Relaxed crystal structures

LuMnO3 (Pnma), relaxed in r2SCAN+U+rVV10:
{"group": "Pnma", "cell": {"a": 5.754, "b": 7.309, "c": 5.185}, "sites": [["Lu", "4c", 0.085, 0.25, 0.4803], ["Mn", "4a", 0, 0, 0], ["O", "4c", 0.4541, 0.25, 0.6251], ["O", "8d", 0.1719, 0.5586, 0.6967]]}

NaMnO2 (C2/m), relaxed in r2SCAN+U+rVV10:
{"group": "C2/m", "cell": {"a": 5.634, "b": 2.863, "c": 5.735, "beta": 113.02}, "sites": [["Mn", "2a", 0, 0, 0], ["Na", "2d", 0, 0.5, 0.5], ["O", "4i", 0.2929, 0, 0.7932]]}

CdMn2O4 (I41/amd), relaxed in r2SCAN+U+rVV10:
{"group": "I4_1/amd", "origin": 2, "cell": {"a": 5.818, "c": 9.815}, "sites": [["Cd", "4a", 0, 0.75, 0.125], ["Mn", "8d", 0, 0, 0.5], ["O", "16h", 0, 0.4674, 0.2664]]}

RbMnO2 (C2/m), relaxed in r2SCAN+U+rVV10:
{"group": "C2/m", "cell": {"a": 6.132, "b": 2.951, "c": 6.656, "beta": 111.61}, "sites": [["Mn", "2a", 0, 0, 0], ["Rb", "2d", 0, 0.5, 0.5], ["O", "4i", 0.3167, 0, 0.8297]]}

BiMnO3 (C2/c), relaxed in r2SCAN+U+rVV10:
{"group": "C2/c", "cell": {"a": 9.531, "b": 5.589, "c": 9.841, "beta": 110.48}, "sites": [["Bi", "8f", 0.1353, 0.2199, 0.1254], ["Mn", "4e", 0, 0.2149, 0.75], ["Mn", "4d", 0.25, 0.25, 0.5], ["O", "8f", 0.0967, 0.1751, 0.5814], ["O", "8f", 0.1471, 0.5648, 0.3695], ["O", "8f", 0.3532, 0.5445, 0.164]]}

BiMnO3 (R3m), relaxed in r2SCAN+U+rVV10:
{"group": "R3m", "cell": {"a": 5.567, "c": 7.034}, "sites": [["Bi", "3a", 0, 0, 0], ["Mn", "3a", 0, 0, 0.4216], ["O", "9b", 0.1582, 0.8418, 0.2294]]}

Rb2LuMnO4 (P-1), relaxed in r2SCAN+U+rVV10:
{"group": "P-1", "cell": {"a": 3.378, "b": 5.564, "c": 6.611, "alpha": 105.52, "beta": 91.15, "gamma": 93.22}, "sites": [["Mn", "1a", 0, 0, 0], ["Lu", "1e", 0.5, 0.5, 0], ["Rb", "1f", 0.5, 0, 0.5], ["Rb", "1g", 0, 0.5, 0.5], ["O", "2i", 0.4192, 0.2199, 0.1781], ["O", "2i", 0.017, 0.7442, 0.1645]]}

NaMnO2 (Pmmn), relaxed in r2SCAN+U+rVV10:
{"group": "Pmmn", "origin": 2, "cell": {"a": 2.86, "b": 4.733, "c": 6.282}, "sites": [["Mn", "2a", 0.25, 0.25, 0.6241], ["Na", "2a", 0.25, 0.25, 0.1216], ["O", "2b", 0.25, 0.75, 0.1718], ["O", "2b", 0.25, 0.75, 0.5847]]}

NaMnO2 (Pmmn), relaxed in r2SCAN+U:
{"group": "Pmmn", "origin": 2, "cell": {"a": 2.865, "b": 4.773, "c": 6.304}, "sites": [["Mn", "2a", 0.25, 0.25, 0.6238], ["Na", "2a", 0.25, 0.25, 0.1219], ["O", "2b", 0.25, 0.75, 0.1727], ["O", "2b", 0.25, 0.75, 0.5839]]}

SrMn2O4 (P21/m), relaxed in r2SCAN+U+rVV10:
{"group": "P2_1/m", "cell": {"a": 3.221, "b": 9.915, "c": 5.127, "beta": 100.82}, "sites": [["Sr", "2e", 0.5648, 0.25, 0.7052], ["Mn", "4f", 0.86, 0.0668, 0.2248], ["O", "2d", 0.5, 0, 0.5], ["O", "2e", 0.9123, 0.25, 0.3382], ["O", "4f", 0.1833, 0.1018, 0.9519]]}

SrMn2O4 (Ama2), relaxed in r2SCAN+U+rVV10:
{"group": "Ama2", "cell": {"a": 9.814, "b": 10.244, "c": 3.245}, "sites": [["Sr", "4b", 0.25, 0.0976, 0.46], ["Mn", "8c", 0.0687, 0.8561, -0.0431], ["O", "4a", 0, 0, 0.6127], ["O", "4b", 0.25, 0.9199, -0.0289], ["O", "8c", 0.1025, 0.7307, 0.4252]]}

CaMn2O4 (Ama2), relaxed in r2SCAN+U+rVV10:
{"group": "Ama2", "cell": {"a": 9.645, "b": 9.966, "c": 3.112}, "sites": [["Ca", "4b", 0.25, 0.1027, 0.46], ["Mn", "8c", 0.0683, 0.8618, 0.9641], ["O", "4a", 0, 0, 0.5574], ["O", "4b", 0.25, 0.9347, 0.9725], ["O", "8c", 0.1072, 0.7265, 0.4249]]}

PbMn2O4 (Ama2), relaxed in r2SCAN+U+rVV10:
{"group": "Ama2", "cell": {"a": 9.802, "b": 10.4, "c": 3.387}, "sites": [["Pb", "4b", 0.25, 0.0859, 0.46], ["Mn", "8c", 0.0685, 0.8506, 0.8829], ["O", "4a", 0, 0, 0.6028], ["O", "4b", 0.25, 0.919, 0.9103], ["O", "8c", 0.0989, 0.7391, 0.3445]]}

SrMn2O4 (C2221), relaxed in r2SCAN+U+rVV10:
{"group": "C222_1", "cell": {"a": 3.249, "b": 10.243, "c": 9.816}, "sites": [["Sr", "4b", 0, 0.5969, 0.25], ["Mn", "8c", 0.9856, 0.8559, 0.0687], ["O", "4a", 0.643, 0, 0], ["O", "4b", 0, 0.9197, 0.25], ["O", "8c", 0.4577, 0.7309, 0.1024]]}

CuMnO2 (C2/m), relaxed in r2SCAN+U+rVV10:
{"group": "C2/m", "cell": {"a": 5.563, "b": 2.885, "c": 5.862, "beta": 103.79}, "sites": [["Mn", "2a", 0, 0, 0], ["Cu", "2d", 0, 0.5, 0.5], ["O", "4i", 0.4051, 0, 0.1807]]}

SrMn2O4 (P21/m), relaxed in r2SCAN+U+rVV10:
{"group": "P2_1/m", "cell": {"a": 5.654, "b": 5.64, "c": 5.9, "beta": 102.32}, "sites": [["Sr", "2e", 0.283, 0.25, 0.4969], ["Mn", "2a", 0, 0, 0], ["Mn", "2e", 0.5251, 0.25, 0.0192], ["O", "4f", 0.4261, -0.0023, 0.1972], ["O", "2e", 0.9108, 0.25, 0.1877], ["O", "2e", 0.086, 0.25, 0.8188]]}

SrMn2O4 (P-1), relaxed in r2SCAN+U+rVV10:
{"group": "P-1", "cell": {"a": 5.084, "b": 6.26, "c": 6.565, "alpha": 68.31, "beta": 76.39, "gamma": 96.31}, "sites": [["Sr", "2i", 0.1929, 0.7704, 0.4892], ["Mn", "1a", 0, 0, 0], ["Mn", "1c", 0, 0.5, 0], ["Mn", "2i", 0.4982, 0.259, -0.0047], ["O", "2i", 0.1145, 0.6291, 0.1988], ["O", "2i", 0.114, 0.1373, 0.1941], ["O", "2i", 0.62, 0.8982, 0.1797], ["O", "2i", 0.6207, 0.3941, 0.1827]]}
